Relaxed structures from a DFT study of these cases:
- (cyclopentadienyl)tris(dimethylamido)hafnium adsorbed on a full inhibitor layer of acetylacetone (enol) (bound by Hacac → C5H7O2* + ½ H2; 2.5 per nm²) on bare Ru(0001)
- the reaction [C5H6O2]H* + HfCp(NMe2)3 → [C5H6O2]Hf(C5H5)(NMe2)2* + HNMe2 (HfCp(NMe2)3 = (cyclopentadienyl)tris(dimethylamido)hafnium) at a full inhibitor layer of acetylacetone (enol) (bound by Hacac → C5H7O2* + ½ H2; 2.5 per nm²) on bare Ru(0001)
- the reaction HfCp(NMe2)3 → C11H22HfN3* + H* (by C-H scission; HfCp(NMe2)3 = (cyclopentadienyl)tris(dimethylamido)hafnium) at a full inhibitor layer of acetylacetone (enol) (bound by Hacac → C5H7O2* + ½ H2; 2.5 per nm²) on bare Ru(0001)
- the reaction HfCp(NMe2)3 → Hf(C5H5)(NMe2)2* + NMe2* (HfCp(NMe2)3 = (cyclopentadienyl)tris(dimethylamido)hafnium) at a full inhibitor layer of acetylacetone (enol) (bound by Hacac → C5H7O2* + ½ H2; 2.5 per nm²) on bare Ru(0001)
- (cyclopentadienyl)tris(dimethylamido)hafnium adsorbed on a full inhibitor layer of acetylacetone (enol) (bound by Hacac → C5H7O2* + ½ H2; 2.5 per nm²), less one molecule per cell, on bare Ru(0001)
- the reaction [C5H6O2]H* + HfCp(NMe2)3 → [C5H6O2]Hf(C5H5)(NMe2)2* + HNMe2 (HfCp(NMe2)3 = (cyclopentadienyl)tris(dimethylamido)hafnium) at a full inhibitor layer of acetylacetone (enol) (bound by Hacac → C5H7O2* + ½ H2; 2.5 per nm²), less one molecule per cell, on bare Ru(0001)
- the reaction HfCp(NMe2)3 → C11H22HfN3* + H* (by C-H scission; HfCp(NMe2)3 = (cyclopentadienyl)tris(dimethylamido)hafnium) at a full inhibitor layer of acetylacetone (enol) (bound by Hacac → C5H7O2* + ½ H2; 2.5 per nm²), less one molecule per cell, on bare Ru(0001)
- the reaction HfCp(NMe2)3 → Hf(C5H5)(NMe2)2* + NMe2* (HfCp(NMe2)3 = (cyclopentadienyl)tris(dimethylamido)hafnium) at a full inhibitor layer of acetylacetone (enol) (bound by Hacac → C5H7O2* + ½ H2; 2.5 per nm²), less one molecule per cell, on bare Ru(0001)

They can include metastable forms and reference structures, such as a clean host or a free molecule. Learned potentials proposed many of the starting structures, and made any amorphous part.

A slab (C31H51HfN3O8Ru100), relaxed in r2SCAN+rVV10 with the first 50 atoms held:
194
Lattice="13.485 0 0 -6.7425 11.6784 0 0 0 30" pbc="T T F"
Ru 0 1.557 6
Ru 2.697 1.557 6
Ru 5.394 1.557 6
Ru 8.091 1.557 6
Ru 10.788 1.557 6
Ru -1.349 3.893 6
Ru 1.348 3.893 6
Ru 4.045 3.893 6
Ru 6.742 3.893 6
Ru 9.439 3.893 6
Ru -2.697 6.229 6
Ru 0 6.229 6
Ru 2.697 6.229 6
Ru 5.394 6.229 6
Ru 8.091 6.229 6
Ru -4.046 8.564 6
Ru -1.349 8.564 6
Ru 1.348 8.564 6
Ru 4.045 8.564 6
Ru 6.742 8.564 6
Ru -5.394 10.9 6
Ru -2.697 10.9 6
Ru 0 10.9 6
Ru 2.697 10.9 6
Ru 5.394 10.9 6
Ru 1.348 0.779 8.126
Ru 4.045 0.779 8.126
Ru 6.742 0.779 8.126
Ru 9.439 0.779 8.126
Ru 12.136 0.779 8.126
Ru 0 3.114 8.126
Ru 2.697 3.114 8.126
Ru 5.394 3.114 8.126
Ru 8.091 3.114 8.126
Ru 10.788 3.114 8.126
Ru -1.349 5.45 8.126
Ru 1.348 5.45 8.126
Ru 4.045 5.45 8.126
Ru 6.742 5.45 8.126
Ru 9.439 5.45 8.126
Ru -2.697 7.786 8.126
Ru 0 7.786 8.126
Ru 2.697 7.786 8.126
Ru 5.394 7.786 8.126
Ru 8.091 7.786 8.126
Ru -4.046 10.121 8.126
Ru -1.349 10.121 8.126
Ru 1.348 10.121 8.126
Ru 4.045 10.121 8.126
Ru 6.742 10.121 8.126
Ru 1.352 3.895 10.238
Ru 4.043 3.895 10.247
Ru 6.74 3.89 10.245
Ru 9.439 3.897 10.247
Ru 2.709 6.224 10.244
Ru 5.392 6.226 10.239
Ru -4.053 8.543 10.243
Ru 1.348 8.574 10.246
Ru -2.702 10.901 10.207
Ru 0.006 10.913 10.247
Ru 2.705 10.91 10.234
Ru 5.384 10.899 10.249
Ru -0.003 1.555 10.253
Ru 2.694 1.554 10.256
Ru 5.387 1.56 10.254
Ru 8.098 1.552 10.264
Ru 10.78 1.56 10.258
Ru -1.347 3.901 10.253
Ru -2.693 6.229 10.262
Ru 0.004 6.223 10.259
Ru 8.101 6.221 10.26
Ru -1.353 8.567 10.259
Ru 4.047 8.559 10.267
Ru 6.744 8.57 10.269
Ru -5.404 10.902 10.255
Ru 1.346 0.802 12.338
Ru 6.707 0.78 12.305
Ru 12.155 0.796 12.313
Ru -0.009 3.107 12.277
Ru 2.702 3.113 12.269
Ru 5.375 3.102 12.264
Ru 8.076 3.122 12.309
Ru 10.84 3.122 12.282
Ru -1.334 5.428 12.288
Ru 6.75 5.438 12.27
Ru -2.691 7.787 12.33
Ru -0.021 7.795 12.261
Ru 2.679 7.813 12.297
Ru 5.418 7.78 12.323
Ru 8.067 7.795 12.276
Ru -4.045 10.107 12.271
Ru -1.366 10.134 12.265
Ru 1.319 10.103 12.322
Ru 4.052 10.121 12.311
Ru 4.023 0.785 12.367
Ru 4.086 5.381 12.44
Ru 1.304 5.459 12.354
Ru 9.455 5.467 12.357
Ru 6.735 10.101 12.351
Ru 9.485 0.833 12.459
H 5.383 10.902 13.366
C -2.99 11.12 14.07
H -3.745 10.27 14.179
O 6.827 0.645 14.428
O 1.836 0.847 14.404
C 9.382 1.872 14.438
C 4.857 5.822 14.413
C 2.372 6.252 14.444
O 2.622 7.564 14.394
C 3.162 0.689 14.541
O 8.228 2.699 14.495
H 6.907 5.051 14.465
C 3.508 5.361 14.53
C 1.039 5.774 14.524
C 9.218 5.937 14.496
H 8.381 6.654 14.5
O 5.113 7.219 14.531
O -2.796 7.79 14.519
C 0.994 10.112 14.488
C 1.154 11.525 14.466
C 9.2 0.462 14.577
H 7.465 2.022 14.565
H 10.791 3.512 14.636
H 4.179 7.609 14.568
H -5.749 10.563 14.612
H -2.063 10.825 14.575
H 0.302 6.534 14.758
H 0.015 9.764 14.803
H 3.331 4.36 14.903
H 1.808 9.523 14.895
H 0.876 4.805 14.987
C 5.956 5.007 15.02
H 8.965 5.029 15.041
C -3.08 6.594 14.961
H 3.265 11.542 14.984
H 11.417 1.936 15.124
C 10.527 2.559 15.12
H 5.663 3.956 15.062
H 12.765 0.284 15.171
H 7.626 8.78 15.201
C 7.273 9.805 15.238
H 1.551 2.043 15.441
C 3.828 1.507 15.533
H -1.657 8.209 15.468
H 4.888 1.343 15.683
H 6.18 5.37 16.031
C -2.241 6.038 15.978
O 1.844 2.639 16.193
H 10.228 2.794 16.152
O -1.024 8.037 16.245
H 3.486 8.895 16.182
N 6.437 10.164 16.182
C 6.057 11.576 16.195
C 3.165 2.391 16.323
H -2.439 5.039 16.336
C -1.269 6.782 16.595
H 11.813 0.016 16.651
H 0.04 0.488 16.764
H -4.326 7.87 16.841
H 4.449 6.548 17.022
C 3.744 8.646 17.199
H 3.629 4.244 17.268
C 3.798 3.173 17.419
H 8.045 5.726 17.354
H 0.639 6.372 17.402
H 4.868 2.981 17.472
C 4.235 7.4 17.65
C -0.41 6.287 17.699
H -4.847 9.328 17.691
C 8.723 8.235 17.777
H -0.631 5.25 17.942
N 7.425 7.616 18.042
Hf 6.068 9.09 18.027
C 7.554 6.19 18.221
H 6.575 5.728 18.349
C 3.629 9.5 18.324
H 3.265 10.518 18.304
H 3.339 2.914 18.378
H -0.544 6.911 18.586
H -4.048 8.034 18.588
H 11.893 0.122 19.035
H 8.165 5.956 19.104
C 4.437 7.489 19.05
N 6.744 10.459 19.382
C 4.056 8.787 19.469
H -0.099 0.88 19.582
H 4.818 6.707 19.69
C 6.009 11.669 19.696
H -5.107 9.361 20.13
H -4.897 11.12 20.18
C -5.625 10.305 20.295
H 4.1 9.17 20.477
H 5.638 11.66 20.732
H 7.518 10.319 21.341

A slab (C31H51HfN3O8Ru100), relaxed in r2SCAN+rVV10 with the first 50 atoms held:
194
Lattice="13.485 0 0 -6.7425 11.6784 0 0 0 30" pbc="T T F"
Ru 0 1.557 6
Ru 2.697 1.557 6
Ru 5.394 1.557 6
Ru 8.091 1.557 6
Ru 10.788 1.557 6
Ru -1.349 3.893 6
Ru 1.348 3.893 6
Ru 4.045 3.893 6
Ru 6.742 3.893 6
Ru 9.439 3.893 6
Ru -2.697 6.229 6
Ru 0 6.229 6
Ru 2.697 6.229 6
Ru 5.394 6.229 6
Ru 8.091 6.229 6
Ru -4.046 8.564 6
Ru -1.349 8.564 6
Ru 1.348 8.564 6
Ru 4.045 8.564 6
Ru 6.742 8.564 6
Ru -5.394 10.9 6
Ru -2.697 10.9 6
Ru 0 10.9 6
Ru 2.697 10.9 6
Ru 5.394 10.9 6
Ru 1.348 0.779 8.126
Ru 4.045 0.779 8.126
Ru 6.742 0.779 8.126
Ru 9.439 0.779 8.126
Ru 12.136 0.779 8.126
Ru 0 3.114 8.126
Ru 2.697 3.114 8.126
Ru 5.394 3.114 8.126
Ru 8.091 3.114 8.126
Ru 10.788 3.114 8.126
Ru -1.349 5.45 8.126
Ru 1.348 5.45 8.126
Ru 4.045 5.45 8.126
Ru 6.742 5.45 8.126
Ru 9.439 5.45 8.126
Ru -2.697 7.786 8.126
Ru 0 7.786 8.126
Ru 2.697 7.786 8.126
Ru 5.394 7.786 8.126
Ru 8.091 7.786 8.126
Ru -4.046 10.121 8.126
Ru -1.349 10.121 8.126
Ru 1.348 10.121 8.126
Ru 4.045 10.121 8.126
Ru 6.742 10.121 8.126
Ru -0.01 1.558 10.24
Ru 2.695 1.563 10.233
Ru 5.401 1.555 10.236
Ru 10.783 1.55 10.243
Ru 2.716 6.212 10.25
Ru 5.4 6.217 10.239
Ru 1.345 8.57 10.245
Ru -5.401 10.889 10.235
Ru -2.713 10.908 10.237
Ru 0.022 10.915 10.244
Ru 2.704 10.91 10.225
Ru 8.1 1.544 10.268
Ru -1.346 3.898 10.252
Ru 1.362 3.89 10.265
Ru 4.033 3.897 10.265
Ru 6.753 3.896 10.265
Ru 9.434 3.9 10.264
Ru -2.711 6.23 10.253
Ru 0.011 6.217 10.254
Ru 8.089 6.242 10.258
Ru -4.047 8.554 10.255
Ru -1.345 8.557 10.251
Ru 4.046 8.56 10.262
Ru 6.745 8.569 10.273
Ru 5.387 10.908 10.254
Ru -1.341 10.107 12.24
Ru 12.155 0.74 12.268
Ru 1.337 0.787 12.289
Ru 4.119 0.796 12.301
Ru 6.654 0.768 12.337
Ru 2.683 3.041 12.35
Ru -0.011 3.11 12.322
Ru 5.408 3.129 12.263
Ru 8.077 3.112 12.32
Ru 10.803 3.109 12.269
Ru 6.751 5.428 12.283
Ru -1.337 5.457 12.263
Ru 1.324 5.482 12.333
Ru -2.657 7.781 12.303
Ru -0.016 7.772 12.261
Ru 2.687 7.804 12.278
Ru 5.38 7.774 12.317
Ru -4.047 10.13 12.28
Ru 1.325 10.124 12.319
Ru 4.081 10.139 12.274
Ru 6.695 10.14 12.291
Ru 9.465 5.433 12.354
Ru 8.057 7.834 12.435
Ru 9.491 0.8 12.477
Ru 4.112 5.382 12.508
N 5.321 0.726 14.083
H 1.338 0.76 14.092
H 2.13 9.589 14.076
C 2.024 1.716 14.196
H 11.065 3.382 14.318
H -1.569 10.279 14.341
C 9.553 1.768 14.424
H 5.558 2.802 14.401
C 2.355 6.373 14.442
O 2.641 7.672 14.397
O -2.802 7.779 14.431
C 8.123 9.02 14.441
O -4.197 9.814 14.444
O 0.071 3.005 14.495
C 9.788 5.577 14.519
C 4.832 5.917 14.502
C 0.992 5.975 14.451
C -3.883 6.993 14.469
O 5.07 7.325 14.501
H -3.44 9.116 14.531
C 9.518 0.35 14.57
H 7.625 1.936 14.582
O 8.379 2.548 14.631
C 3.474 5.466 14.577
C 8.304 7.612 14.576
H 4.119 7.707 14.554
C 1.275 10.088 14.584
H 2.884 1.346 14.743
H 0.29 6.78 14.678
H 6.735 10.669 14.739
H 6.819 5.028 14.797
H 3.739 11.571 14.814
C 10.74 2.514 14.933
H 0.742 5.03 14.902
H -2.693 5.316 14.851
C -1.666 11.23 14.906
H 11.594 1.847 15.023
C 5.338 1.881 14.965
C 1.212 2.607 14.97
H 3.276 4.494 15.013
H 9.006 4.99 14.993
H 7.498 7.044 15.015
H 0.572 9.435 15.081
C 1.649 11.28 15.138
C 7.021 9.712 15.193
C 5.88 5.221 15.331
H 6.145 9.076 15.264
H -2.68 11.249 15.321
H 4.38 2.04 15.482
H 6.105 1.773 15.746
H 5.505 4.264 15.686
H -0.952 11.161 15.728
H -0.577 3.739 15.824
H 10.503 2.951 15.913
H -0.944 8.043 16.145
O 7.856 0.116 16.243
H 6.098 5.842 16.207
H 7.399 9.932 16.201
C 1.587 3.009 16.294
H 2.553 2.701 16.672
O -0.477 4.06 16.765
H 0.697 8.121 16.818
H 4.109 9.607 16.894
H -2.698 9.279 17.048
C 0.758 3.704 17.126
C -0.363 8.166 17.07
H 3.578 11.248 17.281
H -0.6 7.303 17.71
N -0.712 9.421 17.739
C 3.688 10.239 17.689
H 7.097 2.335 17.888
H 2.934 7.68 17.992
C -2.143 9.427 17.985
Hf 0.733 10.832 17.99
N 2.411 9.718 18.144
H -2.473 10.367 18.423
H 4.847 0.993 18.472
C 1.127 4.141 18.496
H 1.145 5.234 18.536
H 4.423 10.285 18.506
C 6.986 1.577 18.65
C 2.554 8.402 18.73
H -2.433 8.609 18.66
H 2.105 3.759 18.783
C 5.807 0.862 18.952
H 1.593 8.034 19.096
H 0.378 3.806 19.217
C 8.023 1.086 19.475
H 9.051 1.417 19.466
H 3.258 8.412 19.575
C -0.629 11.602 19.968
C 7.483 0.065 20.297
H -1.314 10.896 20.412
H 1.281 11.17 21.036

A slab (C31H51HfN3O8Ru100), relaxed in r2SCAN+rVV10 with the first 50 atoms held:
194
Lattice="13.485 0 0 -6.7425 11.6784 0 0 0 30" pbc="T T F"
Ru 0 1.557 6
Ru 2.697 1.557 6
Ru 5.394 1.557 6
Ru 8.091 1.557 6
Ru 10.788 1.557 6
Ru -1.349 3.893 6
Ru 1.348 3.893 6
Ru 4.045 3.893 6
Ru 6.742 3.893 6
Ru 9.439 3.893 6
Ru -2.697 6.229 6
Ru 0 6.229 6
Ru 2.697 6.229 6
Ru 5.394 6.229 6
Ru 8.091 6.229 6
Ru -4.046 8.564 6
Ru -1.349 8.564 6
Ru 1.348 8.564 6
Ru 4.045 8.564 6
Ru 6.742 8.564 6
Ru -5.394 10.9 6
Ru -2.697 10.9 6
Ru 0 10.9 6
Ru 2.697 10.9 6
Ru 5.394 10.9 6
Ru 1.348 0.779 8.126
Ru 4.045 0.779 8.126
Ru 6.742 0.779 8.126
Ru 9.439 0.779 8.126
Ru 12.136 0.779 8.126
Ru 0 3.114 8.126
Ru 2.697 3.114 8.126
Ru 5.394 3.114 8.126
Ru 8.091 3.114 8.126
Ru 10.788 3.114 8.126
Ru -1.349 5.45 8.126
Ru 1.348 5.45 8.126
Ru 4.045 5.45 8.126
Ru 6.742 5.45 8.126
Ru 9.439 5.45 8.126
Ru -2.697 7.786 8.126
Ru 0 7.786 8.126
Ru 2.697 7.786 8.126
Ru 5.394 7.786 8.126
Ru 8.091 7.786 8.126
Ru -4.046 10.121 8.126
Ru -1.349 10.121 8.126
Ru 1.348 10.121 8.126
Ru 4.045 10.121 8.126
Ru 6.742 10.121 8.126
Ru 10.785 1.55 10.238
Ru -0.008 1.558 10.238
Ru 2.696 1.564 10.234
Ru 5.4 1.555 10.236
Ru -1.345 3.9 10.249
Ru 5.399 6.217 10.238
Ru -5.401 10.888 10.236
Ru -2.712 10.907 10.238
Ru 0.023 10.914 10.249
Ru 2.701 10.907 10.227
Ru 8.096 1.544 10.264
Ru 1.363 3.891 10.266
Ru 4.032 3.896 10.265
Ru 6.752 3.898 10.262
Ru 9.434 3.902 10.26
Ru -2.71 6.229 10.252
Ru 0.012 6.218 10.255
Ru 2.715 6.212 10.251
Ru 8.089 6.242 10.257
Ru -4.048 8.555 10.255
Ru -1.344 8.559 10.252
Ru 1.345 8.572 10.25
Ru 4.046 8.559 10.262
Ru 6.745 8.569 10.272
Ru 5.388 10.907 10.253
Ru -1.34 10.106 12.244
Ru 12.157 0.739 12.266
Ru 1.34 0.786 12.289
Ru 4.119 0.794 12.304
Ru 6.652 0.77 12.339
Ru -0.009 3.111 12.319
Ru 5.408 3.129 12.263
Ru 8.076 3.112 12.313
Ru 10.806 3.11 12.263
Ru 6.751 5.429 12.281
Ru -1.336 5.457 12.262
Ru 1.322 5.484 12.34
Ru -2.657 7.779 12.301
Ru -0.015 7.774 12.263
Ru 2.687 7.806 12.278
Ru 5.382 7.773 12.317
Ru -4.045 10.128 12.283
Ru 1.323 10.121 12.335
Ru 4.081 10.137 12.273
Ru 6.693 10.14 12.29
Ru 9.486 0.8 12.446
Ru 2.682 3.039 12.352
Ru 9.466 5.432 12.352
Ru 8.06 7.833 12.433
Ru 4.111 5.38 12.509
N 5.321 0.733 14.089
H 1.336 0.768 14.091
H 2.113 9.584 14.15
C 2.021 1.728 14.202
H 11.103 3.38 14.284
C 9.565 1.784 14.381
H 5.549 2.817 14.378
C 2.352 6.378 14.44
O 2.646 7.676 14.388
O -2.789 7.769 14.428
C 8.141 9.014 14.444
O -4.179 9.806 14.445
H -1.55 10.291 14.367
C 9.511 0.367 14.533
O 0.064 3.01 14.484
C 9.794 5.569 14.516
C 4.828 5.915 14.505
C 0.987 5.987 14.463
C -3.87 6.985 14.467
O 5.072 7.322 14.501
H -3.422 9.108 14.534
H 7.64 1.961 14.591
O 8.394 2.576 14.583
C 3.468 5.468 14.577
C 8.317 7.606 14.572
H 4.122 7.707 14.552
H 0.291 6.797 14.698
C 1.277 10.1 14.657
H 2.874 1.353 14.757
H 6.811 5.021 14.807
H 6.76 10.664 14.757
H 3.728 11.572 14.753
C 10.758 2.515 14.894
H 0.739 5.046 14.926
H -2.69 5.301 14.851
C -1.646 11.241 14.931
H 11.6 1.834 14.99
C 5.329 1.901 14.953
C 1.192 2.603 14.978
H 3.268 4.497 15.017
H 9.006 4.989 14.99
H 7.511 7.039 15.013
C 1.637 11.332 15.123
H 0.582 9.47 15.196
C 7.043 9.702 15.202
C 5.871 5.218 15.339
H 6.164 9.067 15.265
H -2.656 11.257 15.355
H 4.369 2.067 15.462
H 6.093 1.808 15.738
H 5.49 4.265 15.698
H -0.916 11.192 15.741
H -0.621 3.712 15.793
H 10.525 2.954 15.873
O 7.804 0.253 16.17
H 6.091 5.84 16.215
H 7.419 9.909 16.214
C 1.525 2.971 16.325
H 4.726 10.69 16.391
H 2.478 2.654 16.728
H 7.757 3.365 16.83
O -0.564 3.997 16.75
H 3.21 10.045 17.034
C 0.658 3.631 17.148
H 12.416 1.067 17.313
C 4.131 10.574 17.307
C 7.936 2.964 17.816
N 10.594 0.192 17.922
Hf 8.606 0.502 18.01
H 4.694 9.923 17.99
H 10.089 3.404 18.125
C 11.829 0.88 18.224
H -0.725 10.937 18.185
H -0.391 9.213 18.334
H 5.958 2.102 18.383
C 9.171 2.969 18.492
C 6.995 2.284 18.63
C 0.955 4.001 18.554
H 11.635 1.841 18.698
H 0.883 5.085 18.671
H 1.95 3.675 18.848
C -0.212 10.192 18.803
H 12.459 0.281 18.898
N 1.204 10.483 18.901
H 0.215 3.558 19.226
H 1.814 8.512 19.334
C 9.002 2.295 19.729
C 1.896 9.532 19.738
C 7.651 1.883 19.822
H 2.956 9.782 19.807
H -0.702 10.185 19.789
H 9.769 2.123 20.47
H 7.205 1.341 20.642
H 1.486 9.511 20.759

A slab (C20H28O8Ru100), relaxed in r2SCAN+rVV10 with the first 50 atoms held:
156
Lattice="13.485 0 0 -6.7425 11.6784 0 0 0 27.5" pbc="T T F"
Ru 0 1.557 6
Ru 2.697 1.557 6
Ru 5.394 1.557 6
Ru 8.091 1.557 6
Ru 10.788 1.557 6
Ru -1.349 3.893 6
Ru 1.348 3.893 6
Ru 4.045 3.893 6
Ru 6.742 3.893 6
Ru 9.439 3.893 6
Ru -2.697 6.229 6
Ru 0 6.229 6
Ru 2.697 6.229 6
Ru 5.394 6.229 6
Ru 8.091 6.229 6
Ru -4.046 8.564 6
Ru -1.349 8.564 6
Ru 1.348 8.564 6
Ru 4.045 8.564 6
Ru 6.742 8.564 6
Ru -5.394 10.9 6
Ru -2.697 10.9 6
Ru 0 10.9 6
Ru 2.697 10.9 6
Ru 5.394 10.9 6
Ru 1.348 0.779 8.126
Ru 4.045 0.779 8.126
Ru 6.742 0.779 8.126
Ru 9.439 0.779 8.126
Ru 12.136 0.779 8.126
Ru 0 3.114 8.126
Ru 2.697 3.114 8.126
Ru 5.394 3.114 8.126
Ru 8.091 3.114 8.126
Ru 10.788 3.114 8.126
Ru -1.349 5.45 8.126
Ru 1.348 5.45 8.126
Ru 4.045 5.45 8.126
Ru 6.742 5.45 8.126
Ru 9.439 5.45 8.126
Ru -2.697 7.786 8.126
Ru 0 7.786 8.126
Ru 2.697 7.786 8.126
Ru 5.394 7.786 8.126
Ru 8.091 7.786 8.126
Ru -4.046 10.121 8.126
Ru -1.349 10.121 8.126
Ru 1.348 10.121 8.126
Ru 4.045 10.121 8.126
Ru 6.742 10.121 8.126
Ru 10.786 1.55 10.247
Ru -0.009 1.555 10.242
Ru 2.697 1.567 10.233
Ru 5.395 1.569 10.247
Ru 2.709 6.216 10.248
Ru 5.396 6.222 10.238
Ru -1.349 8.568 10.248
Ru 1.351 8.576 10.245
Ru -5.4 10.887 10.244
Ru -2.703 10.902 10.248
Ru 0.016 10.91 10.241
Ru 2.71 10.902 10.224
Ru 8.1 1.553 10.259
Ru -1.347 3.896 10.256
Ru 1.357 3.892 10.262
Ru 4.039 3.897 10.253
Ru 6.748 3.892 10.255
Ru 9.435 3.897 10.262
Ru -2.71 6.23 10.252
Ru 0.007 6.214 10.256
Ru 8.089 6.243 10.259
Ru -4.049 8.556 10.258
Ru 4.049 8.557 10.266
Ru 6.748 8.567 10.277
Ru 5.387 10.908 10.261
Ru 12.146 0.74 12.279
Ru 1.351 0.785 12.288
Ru 4.06 0.785 12.261
Ru 6.692 0.784 12.294
Ru 2.698 3.036 12.35
Ru -0.01 3.096 12.33
Ru 5.39 3.102 12.27
Ru 8.08 3.111 12.323
Ru 10.805 3.104 12.27
Ru -1.341 5.446 12.267
Ru 6.746 5.425 12.278
Ru 9.476 5.43 12.345
Ru 1.316 5.493 12.339
Ru -2.651 7.782 12.296
Ru -0.007 7.772 12.256
Ru 2.692 7.825 12.289
Ru 5.391 7.77 12.32
Ru -4.028 10.129 12.299
Ru -1.351 10.143 12.259
Ru 1.3 10.105 12.316
Ru 4.077 10.133 12.284
Ru 6.692 10.141 12.295
Ru 8.069 7.835 12.441
Ru 9.489 0.797 12.463
Ru 4.086 5.381 12.451
H 1.559 0.76 14.111
C 2.153 1.769 14.187
O 6.753 0.668 14.409
C 9.377 1.724 14.446
C 4.822 5.85 14.438
C 2.364 6.41 14.435
O -2.74 7.73 14.412
O 2.688 7.703 14.4
C 0.747 10.077 14.441
C 1.018 11.477 14.447
O 8.284 2.631 14.508
O 0.109 2.925 14.489
H 11.009 3.162 14.506
C 3.452 5.456 14.534
C 9.827 5.535 14.506
C 0.99 6.037 14.455
C -3.823 6.954 14.464
O 5.119 7.241 14.507
C 8.208 8.997 14.471
H -3.358 9.114 14.55
O -4.119 9.796 14.471
C 9.106 0.326 14.562
H 7.479 2.01 14.581
H 6.852 5.054 14.587
C 8.368 7.588 14.583
H 4.191 7.664 14.582
H 3.055 1.476 14.732
H 0.305 6.855 14.694
H -0.288 9.826 14.692
H 6.794 10.637 14.677
H -2.657 5.247 14.826
H 3.221 4.482 14.947
H 0.727 5.1 14.921
H 1.484 9.412 14.881
C 1.269 2.603 14.971
H 9.038 4.954 14.977
H 7.556 7.028 15.028
H 3.125 11.355 14.982
H 11.392 1.559 15.136
C 10.601 2.307 15.074
H 5.575 3.974 15.129
C 5.88 5.022 15.106
H 6.213 9.054 15.249
C 7.084 9.698 15.171
H -0.588 3.615 15.771
H 10.367 2.692 16.074
H 6.046 5.379 16.131
H 7.433 9.968 16.176
C 1.601 3.017 16.297
H 2.573 2.758 16.694
O -0.53 3.945 16.715
C 0.707 3.661 17.11
C 1.003 4.094 18.498
H 0.894 5.179 18.569
H 2.01 3.813 18.796
H 0.281 3.655 19.19
